Relaxed surfaces of ScPtGa (Pnma)

Miller indices refer to the conventional cell with roughly a = 6.3 Å, b = 4.3 Å, c = 7.5 Å. A slab's termination, or an adsorbate's site, needn't be the most stable one. Unless it was free, the lattice is the bulk crystal's, which may come from another functional.

A (210) slab (16 Ga, 16 Pt and 16 Sc atoms), relaxed in r2SCAN:
48
Lattice="7.5142 0 0 0 10.7514 0 0 0 24.0574" pbc="T T F"
Pt 0.949 0.374 7.729
Pt 2.808 5.75 7.729
Sc 2.239 2.9 7.793
Sc 1.519 8.276 7.793
Ga 0.353 5.154 7.882
Ga 3.404 10.529 7.882
Ga 6.875 2.355 8.19
Ga 4.397 7.731 8.19
Sc 5.142 4.794 8.737
Sc 6.129 10.17 8.737
Pt 4.499 1.871 8.856
Pt 6.772 7.247 8.856
Pt 0.774 3.633 10.085
Pt 2.983 9.008 10.085
Sc 1.479 0.851 10.202
Sc 2.278 6.226 10.202
Ga 3.226 3.293 10.521
Ga 0.531 8.669 10.521
Ga 4.316 0.239 10.948
Ga 6.955 5.615 10.948
Sc 6.016 2.688 11.257
Sc 5.256 8.064 11.257
Pt 4.491 5.283 11.46
Pt 6.781 10.659 11.46
Pt 3.024 1.709 12.597
Pt 0.734 7.085 12.597
Sc 1.499 4.305 12.801
Sc 2.258 9.68 12.801
Ga 0.559 1.377 13.109
Ga 3.198 6.753 13.109
Ga 4.288 3.699 13.537
Ga 6.983 9.075 13.537
Sc 5.237 0.766 13.855
Sc 6.035 6.142 13.855
Pt 6.74 3.36 13.973
Pt 4.531 8.735 13.973
Pt 3.015 5.121 15.201
Pt 0.742 10.497 15.201
Sc 2.372 2.198 15.32
Sc 1.385 7.574 15.32
Ga 0.639 4.637 15.867
Ga 3.118 10.013 15.867
Ga 7.161 1.839 16.176
Ga 4.11 7.215 16.176
Pt 4.706 1.242 16.328
Sc 5.276 4.092 16.265
Pt 6.565 6.618 16.328
Sc 5.996 9.468 16.265

A (100) slab (8 Ga, 8 Pt and 8 Sc atoms), relaxed in r2SCAN with the first 10 atoms held:
24
Lattice="4.3353 0 0 0 7.5142 0 0 0 26.4833" pbc="T T F"
Sc 1.084 5.322 10.748
Ga 1.084 0.593 11.88
Pt 3.251 6.824 12.163
Pt 1.084 3.067 12.393
Ga 3.251 4.35 12.676
Sc 3.251 1.565 13.807
Sc 1.084 5.95 13.927
Ga 1.084 3.164 15.058
Pt 3.251 4.447 15.342
Pt 1.084 0.69 15.571
Sc 3.251 1.67 7.713
Sc 1.084 5.744 7.73
Pt 3.251 4.357 8.712
Ga 1.084 3.108 8.858
Pt 1.084 0.596 9.025
Ga 3.251 6.826 9.466
Sc 3.251 2.139 10.709
Ga 3.251 6.917 15.805
Sc 3.251 2.152 17.007
Sc 1.084 5.39 17.125
Pt 3.251 6.837 18.353
Ga 1.084 0.572 18.475
Pt 1.084 3.103 18.509
Ga 3.251 4.401 18.952

A (101) slab (12 Ga, 12 Pt and 12 Sc atoms), relaxed in r2SCAN:
36
Lattice="4.3353 0 0 0 9.8427 0 0 0 27.7496" pbc="T T F"
Ga 3.251 2.413 7.603
Sc 3.251 9.288 7.733
Sc 1.084 4.417 7.767
Pt 1.084 7.357 7.806
Pt 1.084 1.323 8.21
Ga 3.251 6.399 8.269
Pt 3.251 4.246 9.549
Ga 1.084 9.124 9.66
Ga 1.084 3.12 10.289
Sc 3.251 1.158 10.423
Sc 1.084 6.168 10.465
Pt 3.251 8.224 10.622
Pt 1.084 1.602 12.297
Sc 3.251 3.712 12.345
Sc 1.084 8.682 12.529
Ga 3.251 6.664 12.593
Pt 1.084 5.489 13.165
Ga 3.251 0.857 13.395
Ga 1.084 3.249 14.355
Pt 3.251 8.46 14.585
Sc 3.251 5.267 15.22
Ga 1.084 7.285 15.157
Sc 1.084 0.394 15.405
Pt 3.251 2.504 15.453
Pt 1.084 5.725 17.127
Sc 1.084 2.949 17.327
Sc 3.251 7.781 17.284
Ga 3.251 0.986 17.461
Ga 3.251 4.825 18.089
Pt 1.084 9.703 18.2
Pt 3.251 2.783 19.539
Ga 1.084 7.549 19.481
Pt 3.251 6.592 19.943
Sc 1.084 4.66 20.016
Sc 3.251 9.532 19.983
Ga 1.084 1.693 20.147

A (201) slab (16 Ga, 16 Pt and 16 Sc atoms), relaxed in r2SCAN:
48
Lattice="4.3353 0 0 0 16.3178 0 0 0 27.3596" pbc="T T F"
Ga 1.084 1.028 7.991
Pt 3.251 2.326 8.004
Sc 1.084 3.91 8.697
Sc 1.084 12.502 8.767
Ga 1.084 6.899 8.936
Pt 1.084 15.18 9.331
Pt 3.251 5.695 9.433
Sc 3.251 0.593 9.925
Ga 3.251 14.014 9.932
Sc 3.251 8.35 10.129
Pt 3.251 11.482 10.153
Ga 1.084 10.232 10.441
Ga 3.251 3.488 10.64
Pt 1.084 2.267 11.103
Sc 1.084 5.479 11.474
Sc 1.084 13.086 11.754
Ga 1.084 16.149 11.811
Pt 1.084 8.204 11.974
Pt 3.251 15.018 12.447
Sc 3.251 10.191 12.703
Sc 3.251 1.536 12.94
Ga 3.251 7.21 12.915
Pt 3.251 4.688 13.308
Ga 1.084 3.38 13.488
Ga 3.251 12.938 13.872
Pt 1.084 11.629 14.052
Ga 1.084 9.108 14.444
Sc 1.084 14.782 14.419
Sc 1.084 6.126 14.657
Pt 1.084 1.3 14.912
Pt 3.251 8.114 15.386
Ga 3.251 0.169 15.548
Sc 3.251 3.232 15.606
Sc 3.251 10.839 15.886
Pt 3.251 14.051 16.256
Ga 1.084 12.83 16.719
Ga 3.251 6.085 16.918
Pt 1.084 4.836 17.206
Sc 1.084 7.968 17.23
Ga 1.084 2.304 17.427
Sc 1.084 15.725 17.435
Pt 1.084 10.623 17.926
Pt 3.251 1.138 18.029
Ga 3.251 9.419 18.423
Sc 3.251 3.816 18.593
Sc 3.251 12.408 18.663
Pt 1.084 13.992 19.356
Ga 3.251 15.29 19.369
